Relaxed point defects in ZrScMnAl3 (P63mc)

Each is one defect in a periodic cell, named by the atoms that it adds and removes. Nearby atoms may have rearranged, and its site needn't be the most stable one. Unless it was free, the lattice is the bulk crystal's, which may come from another functional.

One Sc vacancy (Al24Mn8Sc7Zr8, net moment 0.8 μB), relaxed in r2SCAN:
47
Lattice="5.3491 0 8.499 5.3491 0 -8.499 -5.3491 9.298 0" pbc="T T T"
Mn 5.349 0.012 -8.471
Mn 2.68 4.645 -8.455
Al 3.987 0.762 -6.379
Al 2.648 3.085 -6.352
Al 1.319 5.445 -6.378
Al 0 7.726 -6.368
Sc 2.681 7.747 -4.766
Mn 2.634 4.674 -4.217
Mn 0 9.255 -4.23
Zr 2.731 1.56 -3.741
Zr 0 6.155 -3.722
Al 5.349 1.557 -2.083
Al 1.321 3.856 -2.074
Al 4.018 3.856 -2.099
Al 6.68 3.856 -2.099
Al 2.679 6.21 -2.086
Al -1.351 8.506 -2.118
Al 1.351 8.506 -2.118
Al 4.003 8.513 -2.123
Sc 2.673 1.565 -0.516
Sc 8.025 1.565 -0.516
Sc 0 6.183 -0.502
Sc 5.349 6.194 -0.538
Mn 2.669 4.645 0.044
Mn 0 9.27 0.024
Zr 5.349 3.125 0.532
Zr -2.669 7.784 0.514
Zr 2.669 7.784 0.514
Zr 0 3.103 0.699
Al 1.362 0.762 2.12
Al 4.005 0.785 2.13
Al 6.693 0.785 2.13
Al 2.701 3.085 2.147
Al 4.03 5.445 2.121
Al -1.342 5.459 2.125
Al 1.342 5.459 2.125
Al 0 7.734 2.153
Sc 5.349 3.079 3.747
Sc 2.668 7.747 3.733
Mn 5.349 0.006 4.274
Mn 2.715 4.674 4.282
Zr 0 6.086 4.744
Zr 2.618 1.56 4.758
Al 5.349 1.566 6.409
Al 4.028 3.856 6.425
Al 2.67 6.21 6.413
Al 1.346 8.513 6.376

One Zr vacancy (Al24Mn8Sc8Zr7, net moment 1.8 μB), relaxed in r2SCAN:
47
Lattice="5.3491 0 8.499 5.3491 0 -8.499 -5.3491 9.298 0" pbc="T T T"
Al 3.983 0.741 -6.372
Al 2.643 3.082 -6.369
Al 1.318 5.437 -6.379
Al 0 7.718 -6.361
Sc 5.349 3.094 -4.919
Sc 2.672 7.738 -4.783
Mn 5.349 0.005 -4.261
Mn 2.694 4.648 -4.271
Zr 2.674 1.526 -3.759
Zr 0 6.138 -3.733
Al 4.023 3.839 -2.173
Al 6.675 3.839 -2.173
Al 1.331 3.857 -2.189
Al 5.349 1.557 -2.141
Al 2.673 6.207 -2.139
Al -1.347 8.505 -2.148
Al 1.347 8.505 -2.148
Al 3.996 8.514 -2.147
Sc 5.349 6.201 -0.55
Sc 2.625 1.578 -0.535
Sc 8.073 1.578 -0.535
Sc 0 6.154 -0.526
Mn 2.735 4.668 -0.01
Mn 7.963 4.668 -0.01
Mn 5.349 9.237 0
Mn 0 9.284 -0.014
Zr 5.349 3.123 0.48
Zr -2.673 7.777 0.491
Zr 2.673 7.777 0.491
Al 1.366 0.741 2.127
Al 4.003 0.78 2.093
Al 6.695 0.78 2.093
Al 2.706 3.082 2.13
Al 4.031 5.437 2.12
Al -1.345 5.457 2.115
Al 1.345 5.457 2.115
Al 0 7.73 2.103
Sc 5.349 3.081 3.692
Sc 2.677 7.738 3.716
Mn 2.655 4.648 4.228
Mn 0 9.275 4.23
Zr 2.675 1.526 4.74
Zr 0 6.139 4.735
Al 5.349 1.547 6.307
Al 4.019 3.857 6.31
Al 2.676 6.207 6.36
Al 1.353 8.514 6.352

One Mn vacancy (Al24Mn7Sc8Zr8, net moment 3.1 μB), relaxed in r2SCAN:
47
Lattice="5.3491 0 8.499 5.3491 0 -8.499 -5.3491 9.298 0" pbc="T T T"
Mn 2.676 4.633 -8.482
Al 4.005 0.778 -6.43
Al 2.681 3.078 -6.352
Al 1.324 5.445 -6.384
Al 0 7.745 -6.421
Sc 5.349 3.08 -4.799
Sc 2.656 7.749 -4.794
Mn 0 9.296 -4.276
Mn 2.67 4.661 -4.233
Zr 2.661 1.515 -3.719
Zr 0 6.163 -3.725
Al 5.349 1.559 -2.123
Al 1.329 3.849 -2.129
Al 4.022 3.857 -2.136
Al 6.676 3.857 -2.136
Al 2.677 6.215 -2.102
Al -1.349 8.513 -2.137
Al 1.349 8.513 -2.137
Al 4.001 8.512 -2.093
Sc 2.698 1.573 -0.536
Sc 8 1.573 -0.536
Sc 0 6.211 -0.527
Sc 5.349 6.171 -0.54
Mn 2.673 4.633 0.017
Mn 0 9.284 0.014
Zr 5.349 3.137 0.518
Zr 0 3.155 0.516
Zr -2.627 7.751 0.537
Zr 2.627 7.751 0.537
Al 1.344 0.778 2.069
Al 3.997 0.791 2.126
Al 6.701 0.791 2.126
Al 2.668 3.078 2.147
Al -1.324 5.437 2.132
Al 1.324 5.437 2.132
Al 4.025 5.445 2.115
Al 0 7.737 2.15
Sc 5.349 3.096 3.704
Sc 2.694 7.749 3.705
Mn 5.349 0.009 4.294
Mn 2.679 4.661 4.267
Zr 2.688 1.515 4.78
Zr 0 6.185 4.788
Al 5.349 1.555 6.405
Al 4.02 3.849 6.37
Al 2.672 6.215 6.397
Al 1.348 8.512 6.406

One Al vacancy (Al23Mn8Sc8Zr8, net moment 0.2 μB), relaxed in r2SCAN:
47
Lattice="5.3491 0 8.499 5.3491 0 -8.499 -5.3491 9.298 0" pbc="T T T"
Mn 2.675 4.643 -8.495
Al 3.999 0.799 -6.379
Al 2.675 3.103 -6.358
Al 1.338 5.467 -6.382
Al 0.007 7.755 -6.362
Sc 5.296 3.104 -4.777
Sc 2.675 7.765 -4.778
Mn 5.352 0.026 -4.24
Mn 2.675 4.669 -4.227
Zr 2.675 1.523 -3.729
Zr -0.002 6.166 -3.74
Al 5.353 1.57 -2.113
Al 1.329 3.863 -2.117
Al 4.02 3.863 -2.117
Al 6.676 3.87 -2.15
Al 2.675 6.217 -2.084
Al -1.344 8.517 -2.128
Al 1.344 8.519 -2.127
Al 4.005 8.519 -2.127
Sc 2.675 1.571 -0.537
Sc 8.024 1.566 -0.538
Sc -0.005 6.218 -0.527
Sc 5.354 6.218 -0.527
Mn 0.009 0.021 0.026
Mn 5.34 0.021 0.026
Mn 2.675 4.577 0.065
Zr -0.069 3.146 0.5
Zr 5.418 3.146 0.5
Zr -2.675 7.826 0.522
Zr 2.675 7.797 0.519
Al 6.699 0.799 2.12
Al 1.361 0.899 2.125
Al 3.988 0.899 2.125
Al 1.32 5.419 2.115
Al 4.029 5.419 2.115
Al -1.338 5.467 2.117
Al -0.007 7.755 2.137
Sc 5.402 3.104 3.722
Sc 2.675 7.753 3.714
Mn 2.675 4.641 4.234
Mn 5.346 0.026 4.259
Zr 2.675 1.518 4.771
Zr 0.002 6.166 4.759
Al 4.022 3.87 6.349
Al 5.345 1.57 6.386
Al 2.675 6.226 6.385
Al 1.344 8.517 6.371
